Relaxed structures from a DFT study of Re at the Σ5 (210)[001] symmetric tilt grain boundary in bcc Mo

They can include metastable forms and reference structures, such as a clean host or a free molecule. Learned potentials proposed many of the starting structures, and made any amorphous part.

A slab (145 Mo and 1 Re atoms), relaxed in r2SCAN with the first 21 atoms held:
146
Lattice="12.6031 0 0 0 7.0453 0 0 0 38.36" pbc="T T F"
Mo 2.376 6.385 17.696
Mo 5.518 6.445 17.735
Mo 8.611 6.407 17.716
Mo 11.773 6.369 17.674
Mo 0.765 4.234 18.107
Mo 3.894 4.19 18.112
Mo 7.087 4.167 18.13
Mo 10.257 4.192 18.113
Mo 11.947 1.785 18.876
Mo 1.913 1.766 19.008
Mo 9.458 1.677 19.153
Mo 4.397 1.759 19.28
Mo 6.964 1.787 19.431
Mo 2.398 4.194 20.187
Mo 5.528 4.236 20.19
Mo 8.638 4.195 20.188
Mo 11.805 4.174 20.171
Mo 0.776 6.447 20.563
Mo 3.915 6.391 20.597
Mo 7.118 6.372 20.633
Mo 10.282 6.41 20.575
Mo 5.481 4.861 6.5
Mo 8.65 4.859 6.497
Mo 0.768 2.691 7.139
Mo 3.972 2.863 7.112
Mo 7.067 2.868 7.06
Mo 10.162 2.866 7.109
Mo 2.328 0.79 7.702
Mo 5.486 0.785 7.721
Mo 8.65 0.784 7.716
Mo 11.809 0.792 7.699
Mo 7.067 5.637 8.32
Mo 3.933 5.655 8.335
Mo 10.203 5.657 8.33
Mo 0.767 5.748 8.419
Mo 2.341 3.551 9.048
Mo 11.796 3.553 9.044
Mo 5.493 3.529 9.12
Mo 8.642 3.528 9.116
Mo 0.767 1.426 9.794
Mo 3.904 1.415 9.777
Mo 7.067 1.396 9.782
Mo 10.232 1.415 9.771
Mo 2.331 6.348 10.459
Mo 5.479 6.348 10.503
Mo 8.655 6.348 10.497
Mo 11.806 6.348 10.455
Mo 0.767 4.239 11.176
Mo 3.912 4.247 11.189
Mo 7.067 4.249 11.216
Mo 10.224 4.247 11.18
Mo 2.346 2.127 11.891
Mo 5.497 2.127 11.915
Mo 8.637 2.126 11.91
Mo 11.792 2.126 11.886
Mo 0.77 0.016 12.575
Mo 3.926 0.02 12.603
Mo 7.065 0.025 12.628
Mo 10.208 0.019 12.59
Mo 2.346 4.963 13.306
Mo 5.496 4.953 13.329
Mo 8.637 4.954 13.322
Mo 11.792 4.963 13.295
Mo 7.067 2.849 14.026
Mo 0.768 2.856 13.96
Mo 3.921 2.854 13.999
Mo 10.214 2.855 13.978
Mo 2.351 0.712 14.714
Mo 5.496 0.71 14.736
Mo 8.633 0.707 14.724
Mo 11.792 0.711 14.699
Mo 0.769 5.674 15.411
Mo 3.923 5.68 15.441
Mo 10.214 5.674 15.427
Mo 7.065 5.684 15.47
Mo 5.486 3.544 16.111
Mo 8.659 3.546 16.102
Mo 11.808 3.55 16.071
Mo 2.324 3.554 16.086
Mo 0.764 1.406 16.666
Mo 10.239 1.411 16.7
Mo 3.874 1.42 16.77
Mo 7.082 1.431 16.865
Mo 11.808 1.434 21.443
Mo 2.418 1.422 21.524
Mo 5.529 1.409 21.633
Mo 8.655 1.413 21.605
Mo 0.802 3.541 22.18
Mo 7.088 3.548 22.226
Mo 3.967 3.556 22.212
Mo 10.234 3.55 22.196
Mo 11.829 5.686 22.835
Mo 2.368 5.682 22.857
Mo 5.521 5.675 22.888
Mo 8.68 5.676 22.876
Mo 0.795 0.71 23.564
Mo 3.939 0.711 23.581
Mo 7.103 0.713 23.603
Mo 10.264 0.708 23.569
Mo 2.37 2.856 24.297
Mo 5.522 2.862 24.343
Mo 8.68 2.858 24.326
Mo 11.829 2.853 24.278
Mo 0.795 4.946 24.959
Mo 3.942 4.962 24.993
Mo 7.102 4.96 24.991
Mo 10.258 4.956 24.982
Mo 2.36 0.029 25.689
Mo 5.52 0.024 25.721
Mo 8.684 0.023 25.711
Mo 11.831 0.027 25.68
Mo 0.795 2.132 26.388
Mo 3.941 2.12 26.403
Mo 7.103 2.129 26.417
Mo 10.257 2.12 26.396
Mo 8.673 4.25 27.119
Mo 2.371 4.253 27.099
Mo 5.529 4.25 27.127
Mo 11.826 4.25 27.094
Mo 0.798 6.344 27.771
Mo 3.964 6.344 27.828
Mo 7.108 6.343 27.814
Mo 10.241 6.345 27.824
Mo 2.376 1.404 28.536
Mo 5.539 1.419 28.535
Mo 8.668 1.415 28.53
Mo 11.822 1.403 28.532
Mo 0.8 3.529 29.183
Mo 3.949 3.521 29.2
Mo 10.247 3.521 29.193
Mo 7.097 3.572 29.25
Re 5.523 5.71 29.927
Mo 11.817 5.649 29.969
Mo 2.38 5.657 29.97
Mo 8.653 5.689 29.957
Mo 7.07 0.735 30.568
Mo 0.806 0.775 30.572
Mo 3.977 0.808 30.612
Mo 10.221 0.799 30.601
Mo 5.478 2.9 31.179
Mo 8.729 2.87 31.189
Mo 2.347 2.884 31.273
Mo 11.85 2.88 31.271
Mo 0.81 4.778 31.85
Mo 3.955 4.946 31.776
Mo 10.285 4.876 31.796

A slab (145 Mo and 1 Re atoms), relaxed in r2SCAN with the first 21 atoms held:
146
Lattice="12.6031 0 0 0 7.0453 0 0 0 38.36" pbc="T T F"
Mo 2.376 6.385 17.696
Mo 5.518 6.445 17.735
Mo 8.611 6.407 17.716
Mo 11.773 6.369 17.674
Mo 0.765 4.234 18.107
Mo 3.894 4.19 18.112
Mo 7.087 4.167 18.13
Mo 10.257 4.192 18.113
Mo 11.947 1.785 18.876
Mo 1.913 1.766 19.008
Mo 9.458 1.677 19.153
Mo 4.397 1.759 19.28
Mo 6.964 1.787 19.431
Mo 2.398 4.194 20.187
Mo 5.528 4.236 20.19
Mo 8.638 4.195 20.188
Mo 11.805 4.174 20.171
Mo 0.776 6.447 20.563
Mo 3.915 6.391 20.597
Mo 7.118 6.372 20.633
Mo 10.282 6.41 20.575
Mo 5.482 4.866 6.503
Mo 8.652 4.863 6.498
Mo 0.768 2.696 7.14
Mo 3.973 2.869 7.115
Mo 7.068 2.873 7.062
Mo 10.163 2.871 7.11
Mo 2.329 0.796 7.704
Mo 5.487 0.79 7.723
Mo 8.651 0.789 7.718
Mo 11.81 0.797 7.701
Mo 7.068 5.641 8.321
Mo 3.934 5.66 8.337
Mo 10.203 5.662 8.332
Mo 0.767 5.753 8.421
Mo 2.341 3.556 9.049
Mo 11.796 3.557 9.045
Mo 5.494 3.533 9.122
Mo 8.642 3.533 9.117
Mo 0.768 1.431 9.795
Mo 3.904 1.419 9.779
Mo 7.068 1.401 9.783
Mo 10.232 1.42 9.772
Mo 2.332 6.352 10.46
Mo 5.479 6.353 10.504
Mo 8.656 6.353 10.498
Mo 11.806 6.353 10.456
Mo 0.768 4.243 11.177
Mo 3.912 4.251 11.19
Mo 7.067 4.253 11.217
Mo 10.225 4.252 11.181
Mo 2.347 2.131 11.892
Mo 5.497 2.131 11.916
Mo 8.637 2.13 11.911
Mo 11.792 2.13 11.886
Mo 0.77 0.02 12.576
Mo 3.926 0.023 12.604
Mo 7.066 0.029 12.629
Mo 10.209 0.022 12.591
Mo 2.347 4.966 13.306
Mo 5.496 4.956 13.33
Mo 8.637 4.957 13.323
Mo 11.793 4.966 13.296
Mo 0.768 2.859 13.961
Mo 3.921 2.857 13.999
Mo 7.067 2.852 14.027
Mo 10.214 2.858 13.979
Mo 2.351 0.715 14.714
Mo 5.496 0.712 14.737
Mo 8.633 0.71 14.725
Mo 11.792 0.714 14.7
Mo 0.769 5.676 15.412
Mo 3.923 5.682 15.442
Mo 10.214 5.676 15.428
Mo 7.066 5.686 15.471
Mo 5.486 3.546 16.111
Mo 8.66 3.548 16.103
Mo 2.324 3.556 16.086
Mo 11.808 3.552 16.071
Mo 0.764 1.407 16.666
Mo 10.239 1.412 16.7
Mo 3.874 1.422 16.77
Mo 7.082 1.433 16.865
Mo 11.807 1.436 21.445
Mo 2.418 1.423 21.524
Mo 5.529 1.41 21.633
Mo 8.655 1.415 21.605
Mo 0.802 3.543 22.18
Mo 7.088 3.55 22.226
Mo 3.967 3.557 22.211
Mo 10.234 3.552 22.195
Mo 11.829 5.688 22.835
Mo 2.368 5.684 22.858
Mo 5.521 5.678 22.887
Mo 8.679 5.68 22.876
Mo 0.794 0.712 23.562
Mo 3.939 0.714 23.581
Mo 7.101 0.717 23.606
Mo 10.262 0.711 23.568
Mo 2.369 2.858 24.296
Mo 5.522 2.865 24.341
Mo 8.679 2.861 24.326
Mo 11.828 2.856 24.278
Mo 0.794 4.949 24.959
Mo 3.939 4.966 24.987
Mo 7.101 4.963 24.991
Mo 10.259 4.961 24.976
Mo 2.363 0.031 25.693
Mo 5.52 0.028 25.722
Mo 8.682 0.026 25.715
Mo 11.831 0.031 25.679
Mo 0.796 2.135 26.385
Mo 3.941 2.125 26.4
Mo 7.1 2.133 26.423
Mo 10.256 2.125 26.394
Mo 2.371 4.257 27.098
Mo 5.528 4.255 27.121
Mo 8.671 4.253 27.115
Mo 11.825 4.255 27.091
Mo 0.795 6.35 27.772
Mo 7.1 6.339 27.821
Mo 10.241 6.348 27.819
Mo 3.957 6.35 27.826
Mo 2.377 1.411 28.535
Mo 5.537 1.427 28.535
Mo 8.663 1.426 28.531
Mo 11.819 1.41 28.53
Mo 0.797 3.534 29.178
Mo 3.956 3.53 29.192
Mo 10.241 3.53 29.187
Re 7.099 3.576 29.24
Mo 8.656 5.69 29.947
Mo 2.38 5.659 29.97
Mo 5.541 5.691 29.951
Mo 11.817 5.657 29.967
Mo 0.797 0.776 30.571
Mo 3.966 0.813 30.607
Mo 7.099 0.768 30.558
Mo 10.231 0.812 30.601
Mo 5.487 2.894 31.186
Mo 8.713 2.893 31.184
Mo 2.354 2.884 31.266
Mo 11.842 2.881 31.264
Mo 0.795 4.786 31.843
Mo 3.921 4.892 31.795
Mo 10.279 4.892 31.79

A slab (145 Mo and 1 Re atoms), relaxed in r2SCAN with the first 21 atoms held:
146
Lattice="12.6031 0 0 0 7.0453 0 0 0 38.36" pbc="T T F"
Mo 2.376 6.385 17.696
Mo 5.518 6.445 17.735
Mo 8.611 6.407 17.716
Mo 11.773 6.369 17.674
Mo 0.765 4.234 18.107
Mo 3.894 4.19 18.112
Mo 7.087 4.167 18.13
Mo 10.257 4.192 18.113
Mo 11.947 1.785 18.876
Mo 1.913 1.766 19.008
Mo 9.458 1.677 19.153
Mo 4.397 1.759 19.28
Mo 6.964 1.787 19.431
Mo 2.398 4.194 20.187
Mo 5.528 4.236 20.19
Mo 8.638 4.195 20.188
Mo 11.805 4.174 20.171
Mo 0.776 6.447 20.563
Mo 3.915 6.391 20.597
Mo 7.118 6.372 20.633
Mo 10.282 6.41 20.575
Mo 5.482 4.862 6.501
Mo 8.651 4.86 6.497
Mo 0.768 2.691 7.139
Mo 3.972 2.864 7.113
Mo 7.068 2.869 7.06
Mo 10.163 2.867 7.109
Mo 2.329 0.791 7.703
Mo 5.486 0.785 7.721
Mo 8.651 0.785 7.717
Mo 11.81 0.792 7.7
Mo 7.067 5.637 8.32
Mo 3.933 5.656 8.335
Mo 10.203 5.658 8.33
Mo 0.768 5.749 8.42
Mo 2.341 3.552 9.048
Mo 11.796 3.553 9.044
Mo 5.494 3.529 9.12
Mo 8.642 3.529 9.116
Mo 0.768 1.427 9.794
Mo 3.904 1.415 9.778
Mo 7.068 1.397 9.782
Mo 10.232 1.416 9.771
Mo 2.332 6.348 10.46
Mo 5.479 6.349 10.503
Mo 8.656 6.349 10.497
Mo 11.806 6.349 10.455
Mo 0.768 4.239 11.177
Mo 3.912 4.247 11.189
Mo 7.067 4.249 11.216
Mo 10.225 4.248 11.18
Mo 2.347 2.128 11.891
Mo 5.497 2.128 11.915
Mo 8.637 2.127 11.91
Mo 11.792 2.127 11.886
Mo 0.77 0.017 12.575
Mo 3.926 0.02 12.603
Mo 7.066 0.026 12.628
Mo 10.209 0.02 12.59
Mo 2.347 4.963 13.306
Mo 5.496 4.953 13.329
Mo 8.637 4.954 13.322
Mo 11.793 4.963 13.296
Mo 7.067 2.85 14.027
Mo 0.768 2.857 13.96
Mo 3.921 2.854 13.999
Mo 10.214 2.856 13.978
Mo 2.351 0.712 14.714
Mo 5.496 0.71 14.736
Mo 8.633 0.707 14.724
Mo 11.792 0.712 14.699
Mo 0.769 5.675 15.411
Mo 3.923 5.681 15.441
Mo 10.214 5.675 15.427
Mo 7.065 5.685 15.47
Mo 5.486 3.544 16.111
Mo 8.659 3.546 16.102
Mo 2.324 3.554 16.085
Mo 11.808 3.55 16.071
Mo 0.764 1.406 16.666
Mo 10.239 1.411 16.7
Mo 3.874 1.421 16.77
Mo 7.082 1.432 16.865
Mo 11.807 1.436 21.443
Mo 2.418 1.422 21.522
Mo 5.529 1.409 21.632
Mo 8.655 1.414 21.604
Mo 0.802 3.542 22.18
Mo 7.088 3.549 22.228
Mo 3.968 3.556 22.214
Mo 10.234 3.551 22.195
Mo 11.829 5.687 22.834
Mo 2.368 5.683 22.857
Mo 5.522 5.677 22.887
Mo 8.681 5.679 22.876
Mo 0.795 0.711 23.563
Mo 3.94 0.711 23.583
Mo 7.102 0.714 23.605
Mo 10.263 0.71 23.568
Mo 2.371 2.855 24.293
Mo 5.523 2.864 24.341
Mo 8.678 2.858 24.324
Mo 11.828 2.854 24.277
Mo 0.796 4.948 24.957
Mo 3.943 4.963 24.994
Mo 7.102 4.961 24.995
Mo 10.256 4.96 24.979
Mo 2.366 0.03 25.693
Mo 5.523 0.025 25.723
Mo 8.683 0.026 25.714
Mo 11.832 0.029 25.677
Mo 0.798 2.135 26.384
Mo 3.944 2.122 26.403
Mo 7.101 2.131 26.421
Mo 10.256 2.123 26.393
Mo 2.377 4.255 27.093
Mo 5.53 4.254 27.128
Mo 8.667 4.253 27.114
Mo 11.827 4.255 27.085
Mo 0.796 6.347 27.772
Mo 3.959 6.349 27.832
Mo 7.1 6.343 27.828
Mo 10.241 6.349 27.825
Mo 2.374 1.405 28.535
Mo 5.536 1.422 28.539
Mo 8.669 1.421 28.533
Mo 11.824 1.401 28.514
Mo 0.804 3.532 29.169
Mo 3.949 3.523 29.2
Mo 10.243 3.524 29.183
Mo 7.102 3.567 29.255
Mo 2.377 5.654 29.973
Mo 5.528 5.697 29.962
Mo 8.672 5.696 29.955
Mo 11.822 5.665 29.97
Mo 0.775 0.755 30.587
Mo 3.961 0.799 30.609
Mo 7.113 0.76 30.577
Mo 10.254 0.784 30.627
Mo 5.466 2.874 31.192
Mo 8.755 2.872 31.189
Re 11.848 2.872 31.157
Mo 2.332 2.883 31.268
Mo 3.894 4.877 31.808
Mo 10.308 4.877 31.807
Mo 0.777 4.755 31.865

A slab (146 Mo and 1 Re atoms), relaxed in r2SCAN with the first 21 atoms held:
147
Lattice="12.6031 0 0 0 7.0453 0 0 0 38.36" pbc="T T F"
Mo 2.376 6.385 17.696
Mo 5.518 6.445 17.735
Mo 8.611 6.407 17.716
Mo 11.773 6.369 17.674
Mo 0.765 4.234 18.107
Mo 3.894 4.19 18.112
Mo 7.087 4.167 18.13
Mo 10.257 4.192 18.113
Mo 11.947 1.785 18.876
Mo 1.913 1.766 19.008
Mo 9.458 1.677 19.153
Mo 4.397 1.759 19.28
Mo 6.964 1.787 19.431
Mo 2.398 4.194 20.187
Mo 5.528 4.236 20.19
Mo 8.638 4.195 20.188
Mo 11.805 4.174 20.171
Mo 0.776 6.447 20.563
Mo 3.915 6.391 20.597
Mo 7.118 6.372 20.633
Mo 10.282 6.41 20.575
Mo 5.481 4.863 6.501
Mo 8.651 4.861 6.497
Mo 0.768 2.693 7.139
Mo 3.972 2.865 7.113
Mo 7.067 2.87 7.061
Mo 10.162 2.868 7.109
Mo 2.329 0.792 7.703
Mo 5.486 0.786 7.722
Mo 8.65 0.786 7.717
Mo 11.809 0.793 7.7
Mo 7.067 5.638 8.32
Mo 3.933 5.657 8.335
Mo 10.203 5.659 8.33
Mo 0.767 5.75 8.42
Mo 2.341 3.553 9.049
Mo 11.796 3.554 9.044
Mo 5.494 3.53 9.12
Mo 8.642 3.53 9.116
Mo 0.768 1.428 9.794
Mo 3.904 1.416 9.778
Mo 7.067 1.398 9.782
Mo 10.232 1.417 9.771
Mo 2.332 6.349 10.46
Mo 5.479 6.35 10.503
Mo 8.656 6.35 10.498
Mo 11.806 6.35 10.455
Mo 0.767 4.24 11.177
Mo 3.912 4.248 11.189
Mo 10.224 4.249 11.18
Mo 7.067 4.25 11.216
Mo 2.347 2.128 11.891
Mo 5.497 2.128 11.915
Mo 8.637 2.127 11.91
Mo 11.792 2.127 11.886
Mo 0.77 0.018 12.575
Mo 3.926 0.021 12.604
Mo 7.066 0.026 12.629
Mo 10.209 0.02 12.591
Mo 2.347 4.964 13.306
Mo 5.496 4.954 13.329
Mo 8.637 4.955 13.323
Mo 11.793 4.964 13.296
Mo 0.768 2.857 13.96
Mo 3.921 2.855 13.999
Mo 7.067 2.85 14.027
Mo 10.214 2.856 13.978
Mo 2.351 0.713 14.714
Mo 5.496 0.711 14.737
Mo 8.633 0.708 14.725
Mo 11.792 0.712 14.699
Mo 0.769 5.675 15.411
Mo 3.923 5.681 15.441
Mo 10.214 5.675 15.427
Mo 7.066 5.685 15.47
Mo 5.486 3.544 16.111
Mo 8.659 3.546 16.103
Mo 2.324 3.555 16.086
Mo 11.808 3.551 16.071
Mo 0.764 1.406 16.666
Mo 10.239 1.411 16.701
Mo 3.875 1.421 16.77
Mo 7.082 1.432 16.865
Mo 11.807 1.437 21.442
Mo 2.417 1.424 21.523
Mo 5.527 1.409 21.628
Mo 8.656 1.416 21.605
Mo 0.802 3.543 22.183
Mo 3.968 3.559 22.213
Mo 7.087 3.551 22.227
Mo 10.233 3.552 22.199
Mo 11.829 5.688 22.837
Mo 2.369 5.684 22.853
Mo 5.523 5.681 22.883
Mo 8.679 5.678 22.872
Mo 0.794 0.712 23.565
Mo 3.939 0.715 23.583
Mo 7.103 0.717 23.607
Mo 10.263 0.709 23.571
Mo 2.368 2.857 24.296
Mo 5.523 2.864 24.331
Mo 8.681 2.859 24.328
Mo 11.827 2.853 24.28
Mo 0.794 4.95 24.962
Mo 3.942 4.965 24.993
Mo 7.104 4.963 24.994
Mo 10.258 4.959 24.985
Mo 2.362 0.024 25.683
Mo 5.523 0.028 25.719
Mo 8.684 0.019 25.707
Mo 11.831 0.031 25.685
Mo 0.797 2.143 26.388
Mo 3.939 2.127 26.402
Mo 7.102 2.136 26.421
Mo 10.255 2.128 26.394
Mo 5.528 4.249 27.119
Mo 11.824 4.245 27.092
Mo 2.369 4.258 27.098
Mo 8.674 4.254 27.122
Mo 7.094 6.348 27.822
Mo 0.801 6.357 27.772
Mo 3.961 6.356 27.825
Mo 10.233 6.357 27.821
Mo 2.391 1.419 28.511
Mo 5.537 1.431 28.54
Mo 8.655 1.423 28.514
Mo 11.822 1.415 28.544
Mo 0.81 3.531 29.211
Mo 3.959 3.532 29.187
Mo 10.228 3.513 29.22
Mo 7.09 3.576 29.254
Mo 11.821 5.614 29.901
Mo 2.386 5.655 29.95
Mo 5.53 5.69 29.949
Mo 8.665 5.691 29.945
Mo 0.788 0.712 30.636
Mo 3.942 0.838 30.59
Mo 7.115 0.793 30.551
Mo 10.255 0.758 30.678
Mo 5.456 2.886 31.207
Mo 8.726 2.852 31.212
Mo 2.348 2.884 31.275
Mo 11.85 2.927 31.355
Mo 3.901 4.868 31.803
Mo 0.767 4.925 31.905
Mo 10.317 4.942 31.851
Re 11.849 7.004 32.391

A slab (146 Mo and 1 Re atoms), relaxed in r2SCAN with the first 21 atoms held:
147
Lattice="12.6031 0 0 0 7.0453 0 0 0 38.36" pbc="T T F"
Mo 2.376 6.385 17.696
Mo 5.518 6.445 17.735
Mo 8.611 6.407 17.716
Mo 11.773 6.369 17.674
Mo 0.765 4.234 18.107
Mo 3.894 4.19 18.112
Mo 7.087 4.167 18.13
Mo 10.257 4.192 18.113
Mo 11.947 1.785 18.876
Mo 1.913 1.766 19.008
Mo 9.458 1.677 19.153
Mo 4.397 1.759 19.28
Mo 6.964 1.787 19.431
Mo 2.398 4.194 20.187
Mo 5.528 4.236 20.19
Mo 8.638 4.195 20.188
Mo 11.805 4.174 20.171
Mo 0.776 6.447 20.563
Mo 3.915 6.391 20.597
Mo 7.118 6.372 20.633
Mo 10.282 6.41 20.575
Mo 5.476 4.773 6.436
Mo 8.595 4.885 6.5
Re 2.389 4.848 6.581
Mo 3.948 2.876 7.017
Mo 7.043 2.884 7.028
Mo 0.808 2.87 7.09
Mo 10.165 2.874 7.106
Mo 2.321 0.791 7.674
Mo 5.499 0.764 7.73
Mo 8.662 0.802 7.697
Mo 11.787 0.765 7.722
Mo 0.746 5.708 8.325
Mo 3.928 5.667 8.339
Mo 7.074 5.654 8.331
Mo 10.219 5.697 8.346
Mo 11.796 3.568 9.05
Mo 2.34 3.513 9.102
Mo 5.494 3.531 9.116
Mo 8.645 3.525 9.107
Mo 0.754 1.423 9.757
Mo 3.915 1.408 9.759
Mo 7.074 1.407 9.771
Mo 10.226 1.425 9.769
Mo 5.498 6.345 10.53
Mo 8.652 6.349 10.479
Mo 11.789 6.344 10.476
Mo 2.331 6.351 10.466
Mo 0.762 4.254 11.166
Mo 3.918 4.253 11.197
Mo 7.068 4.252 11.208
Mo 10.222 4.253 11.182
Mo 2.348 2.123 11.894
Mo 5.494 2.133 11.912
Mo 8.637 2.122 11.907
Mo 11.793 2.132 11.882
Mo 0.77 0.024 12.574
Mo 3.928 0.027 12.601
Mo 7.064 0.028 12.62
Mo 10.212 0.025 12.585
Mo 5.496 4.946 13.341
Mo 2.348 4.962 13.304
Mo 8.637 4.957 13.319
Mo 11.793 4.961 13.307
Mo 0.768 2.862 13.955
Mo 3.921 2.853 13.999
Mo 7.066 2.853 14.021
Mo 10.215 2.858 13.974
Mo 2.351 0.71 14.714
Mo 5.496 0.709 14.735
Mo 8.631 0.708 14.73
Mo 11.792 0.712 14.696
Mo 0.769 5.675 15.41
Mo 3.922 5.68 15.437
Mo 10.214 5.676 15.422
Mo 7.065 5.685 15.465
Mo 5.488 3.54 16.119
Mo 8.66 3.548 16.106
Mo 11.807 3.547 16.074
Mo 2.323 3.554 16.084
Mo 0.763 1.407 16.665
Mo 10.24 1.412 16.697
Mo 3.874 1.419 16.769
Mo 7.085 1.433 16.86
Mo 11.806 1.436 21.444
Mo 2.417 1.423 21.524
Mo 5.528 1.41 21.633
Mo 8.655 1.415 21.605
Mo 0.802 3.543 22.18
Mo 3.967 3.557 22.212
Mo 7.088 3.55 22.226
Mo 10.233 3.552 22.195
Mo 11.829 5.688 22.836
Mo 2.368 5.683 22.859
Mo 5.521 5.678 22.888
Mo 8.68 5.679 22.877
Mo 0.795 0.712 23.564
Mo 3.939 0.713 23.582
Mo 7.102 0.715 23.604
Mo 10.263 0.711 23.569
Mo 2.369 2.857 24.297
Mo 5.522 2.864 24.341
Mo 8.679 2.86 24.327
Mo 11.828 2.855 24.279
Mo 0.795 4.948 24.959
Mo 3.942 4.965 24.992
Mo 7.101 4.963 24.993
Mo 10.257 4.96 24.981
Mo 2.364 0.03 25.695
Mo 5.521 0.027 25.722
Mo 8.682 0.026 25.715
Mo 11.832 0.03 25.681
Mo 0.796 2.136 26.387
Mo 3.942 2.125 26.401
Mo 7.101 2.133 26.417
Mo 10.257 2.124 26.395
Mo 2.371 4.255 27.1
Mo 5.529 4.255 27.125
Mo 8.672 4.254 27.119
Mo 11.826 4.254 27.092
Mo 0.796 6.349 27.771
Mo 7.1 6.347 27.824
Mo 3.958 6.353 27.829
Mo 10.241 6.351 27.822
Mo 2.375 1.409 28.537
Mo 5.535 1.427 28.535
Mo 8.666 1.426 28.53
Mo 11.822 1.409 28.531
Mo 0.798 3.534 29.183
Mo 3.951 3.528 29.197
Mo 10.248 3.528 29.192
Mo 7.1 3.57 29.246
Mo 2.378 5.657 29.972
Mo 5.527 5.7 29.958
Mo 8.673 5.699 29.954
Mo 11.82 5.656 29.968
Mo 0.797 0.772 30.572
Mo 3.967 0.806 30.61
Mo 7.1 0.768 30.575
Mo 10.231 0.805 30.605
Mo 5.474 2.875 31.193
Mo 8.726 2.874 31.19
Mo 2.351 2.886 31.273
Mo 11.846 2.883 31.269
Mo 3.909 4.894 31.801
Mo 10.29 4.895 31.797
Mo 0.795 4.778 31.854

A slab (145 Mo and 1 Re atoms), relaxed in r2SCAN with the first 21 atoms held:
146
Lattice="12.6031 0 0 0 7.0453 0 0 0 38.36" pbc="T T F"
Mo 2.376 6.385 17.696
Mo 5.518 6.445 17.735
Mo 8.611 6.407 17.716
Mo 11.773 6.369 17.674
Mo 0.765 4.234 18.107
Mo 3.894 4.19 18.112
Mo 7.087 4.167 18.13
Mo 10.257 4.192 18.113
Mo 11.947 1.785 18.876
Mo 1.913 1.766 19.008
Mo 9.458 1.677 19.153
Mo 4.397 1.759 19.28
Mo 6.964 1.787 19.431
Mo 2.398 4.194 20.187
Mo 5.528 4.236 20.19
Mo 8.638 4.195 20.188
Mo 11.805 4.174 20.171
Mo 0.776 6.447 20.563
Mo 3.915 6.391 20.597
Mo 7.118 6.372 20.633
Mo 10.282 6.41 20.575
Mo 5.489 4.878 6.507
Mo 8.664 4.868 6.503
Mo 0.76 2.725 7.149
Mo 3.974 2.866 7.12
Mo 7.076 2.874 7.065
Mo 10.176 2.893 7.114
Mo 2.334 0.803 7.702
Mo 5.489 0.796 7.719
Mo 8.655 0.799 7.721
Mo 11.817 0.809 7.717
Mo 7.071 5.646 8.323
Mo 3.933 5.665 8.336
Mo 10.223 5.656 8.335
Mo 0.754 5.745 8.431
Re 11.798 3.569 9.05
Mo 5.497 3.536 9.123
Mo 8.65 3.538 9.12
Mo 2.336 3.558 9.052
Mo 0.77 1.434 9.794
Mo 3.905 1.422 9.779
Mo 7.072 1.405 9.783
Mo 10.237 1.423 9.773
Mo 11.81 6.349 10.458
Mo 2.336 6.351 10.462
Mo 5.483 6.356 10.502
Mo 8.661 6.353 10.5
Mo 0.77 4.244 11.181
Mo 3.914 4.253 11.19
Mo 7.071 4.257 11.217
Mo 10.228 4.253 11.182
Mo 2.35 2.133 11.893
Mo 5.5 2.134 11.915
Mo 8.64 2.134 11.91
Mo 11.795 2.133 11.879
Mo 0.773 0.022 12.574
Mo 3.929 0.026 12.605
Mo 7.068 0.033 12.63
Mo 10.21 0.025 12.59
Mo 2.352 4.969 13.311
Mo 5.499 4.959 13.33
Mo 8.638 4.961 13.327
Mo 11.795 4.969 13.298
Mo 0.77 2.861 13.96
Mo 3.923 2.859 13.999
Mo 7.069 2.855 14.027
Mo 10.216 2.861 13.978
Mo 2.353 0.717 14.715
Mo 5.498 0.714 14.737
Mo 8.635 0.712 14.725
Mo 11.794 0.717 14.697
Mo 0.771 5.678 15.412
Mo 3.925 5.684 15.442
Mo 10.216 5.679 15.428
Mo 7.067 5.689 15.47
Mo 5.487 3.548 16.111
Mo 8.661 3.549 16.103
Mo 2.325 3.557 16.087
Mo 11.809 3.553 16.072
Mo 0.765 1.408 16.666
Mo 10.241 1.413 16.7
Mo 3.875 1.423 16.769
Mo 7.083 1.434 16.864
Mo 11.805 1.438 21.445
Mo 2.416 1.425 21.524
Mo 5.527 1.412 21.633
Mo 8.654 1.417 21.606
Mo 0.8 3.545 22.18
Mo 3.966 3.559 22.212
Mo 7.086 3.552 22.226
Mo 10.232 3.554 22.196
Mo 11.826 5.69 22.835
Mo 2.365 5.686 22.859
Mo 5.519 5.68 22.887
Mo 8.677 5.681 22.876
Mo 0.792 0.715 23.564
Mo 3.936 0.716 23.582
Mo 7.099 0.718 23.604
Mo 10.26 0.714 23.569
Mo 2.366 2.86 24.297
Mo 5.519 2.868 24.341
Mo 8.676 2.864 24.326
Mo 11.825 2.859 24.279
Mo 0.791 4.953 24.959
Mo 3.938 4.969 24.992
Mo 7.097 4.967 24.992
Mo 10.253 4.964 24.981
Mo 2.359 0.035 25.695
Mo 5.517 0.032 25.721
Mo 8.678 0.03 25.714
Mo 11.827 0.035 25.68
Mo 0.792 2.141 26.387
Mo 3.937 2.13 26.401
Mo 7.096 2.138 26.417
Mo 10.252 2.129 26.395
Mo 2.366 4.261 27.099
Mo 5.524 4.261 27.124
Mo 8.666 4.26 27.118
Mo 11.821 4.259 27.092
Mo 0.79 6.355 27.771
Mo 3.952 6.359 27.829
Mo 7.095 6.353 27.824
Mo 10.236 6.357 27.821
Mo 2.37 1.416 28.536
Mo 5.529 1.433 28.535
Mo 8.66 1.432 28.529
Mo 11.816 1.415 28.531
Mo 0.792 3.54 29.182
Mo 3.945 3.535 29.197
Mo 10.242 3.534 29.192
Mo 7.094 3.577 29.246
Mo 2.372 5.664 29.971
Mo 5.52 5.707 29.957
Mo 8.666 5.706 29.953
Mo 11.813 5.662 29.967
Mo 0.791 0.779 30.572
Mo 3.961 0.813 30.609
Mo 7.093 0.776 30.574
Mo 10.224 0.812 30.604
Mo 5.467 2.882 31.192
Mo 8.72 2.881 31.189
Mo 2.344 2.893 31.272
Mo 11.84 2.891 31.269
Mo 3.902 4.902 31.8
Mo 10.284 4.902 31.796
Mo 0.788 4.784 31.854
